Relaxed crystal structures

Na4LiH5 (Immm), relaxed in r2SCAN:
{"group": "Immm", "cell": {"a": 3.283, "b": 4.687, "c": 16.517}, "sites": [["Na", "4i", 0, 0, 0.197], ["Na", "4i", 0, 0, 0.4041], ["Li", "2a", 0, 0, 0], ["H", "2d", 0.5, 0, 0.5], ["H", "4j", 0.5, 0, 0.0892], ["H", "4j", 0.5, 0, 0.2997]]}

CaY3H6 (R-3m), relaxed in r2SCAN:
{"group": "R-3m", "cell": {"a": 3.7, "c": 36.307}, "sites": [["Ca", "3a", 0, 0, 0], ["Y", "3b", 0, 0, 0.5], ["Y", "6c", 0, 0, 0.2489], ["H", "6c", 0, 0, 0.0646], ["H", "6c", 0, 0, 0.1875], ["H", "6c", 0, 0, 0.4382]]}

Y3AlH4 (P4/mmm), relaxed in r2SCAN:
{"group": "P4/mmm", "cell": {"a": 3.642, "c": 8.909}, "sites": [["Y", "1a", 0, 0, 0], ["Y", "2h", 0.5, 0.5, 0.2917], ["Al", "1b", 0, 0, 0.5], ["H", "4i", 0, 0.5, 0.145]]}

Y7Zn2H10 (I4/mmm), relaxed in PBEsol:
{"group": "I4/mmm", "cell": {"a": 3.623, "c": 39.442}, "sites": [["Y", "2a", 0, 0, 0], ["Y", "4e", 0, 0, 0.4356], ["Y", "4e", 0, 0, 0.3477], ["Y", "4e", 0, 0, 0.2168], ["Zn", "4e", 0, 0, 0.1089], ["H", "8g", 0, 0.5, 0.0326], ["H", "8g", 0, 0.5, 0.1847], ["H", "4d", 0, 0.5, 0.25]]}

Y7Zn2H10 (I4/mmm), relaxed in r2SCAN:
{"group": "I4/mmm", "cell": {"a": 3.657, "c": 39.937}, "sites": [["Y", "2a", 0, 0, 0], ["Y", "4e", 0, 0, 0.4357], ["Y", "4e", 0, 0, 0.3474], ["Y", "4e", 0, 0, 0.2169], ["Zn", "4e", 0, 0, 0.109], ["H", "8g", 0, 0.5, 0.0325], ["H", "8g", 0, 0.5, 0.1851], ["H", "4d", 0, 0.5, 0.25]]}

Y7Mg2H10 (I4/mmm), relaxed in r2SCAN:
{"group": "I4/mmm", "cell": {"a": 3.709, "c": 41.907}, "sites": [["Y", "2a", 0, 0, 0], ["Y", "4e", 0, 0, 0.4396], ["Y", "4e", 0, 0, 0.3412], ["Y", "4e", 0, 0, 0.2189], ["Mg", "4e", 0, 0, 0.1097], ["H", "8g", 0, 0.5, 0.0307], ["H", "8g", 0, 0.5, 0.1886], ["H", "4d", 0, 0.5, 0.25]]}

Y3SiH4 (P4/mmm), relaxed in r2SCAN:
{"group": "P4/mmm", "cell": {"a": 3.658, "c": 8.475}, "sites": [["Y", "1a", 0, 0, 0], ["Y", "2h", 0.5, 0.5, 0.3054], ["Si", "1b", 0, 0, 0.5], ["H", "4i", 0, 0.5, 0.1519]]}

Y3SnH4 (P4/mmm), relaxed in r2SCAN:
{"group": "P4/mmm", "cell": {"a": 3.757, "c": 8.659}, "sites": [["Y", "1a", 0, 0, 0], ["Y", "2h", 0.5, 0.5, 0.2882], ["Sn", "1b", 0, 0, 0.5], ["H", "4i", 0, 0.5, 0.1472]]}
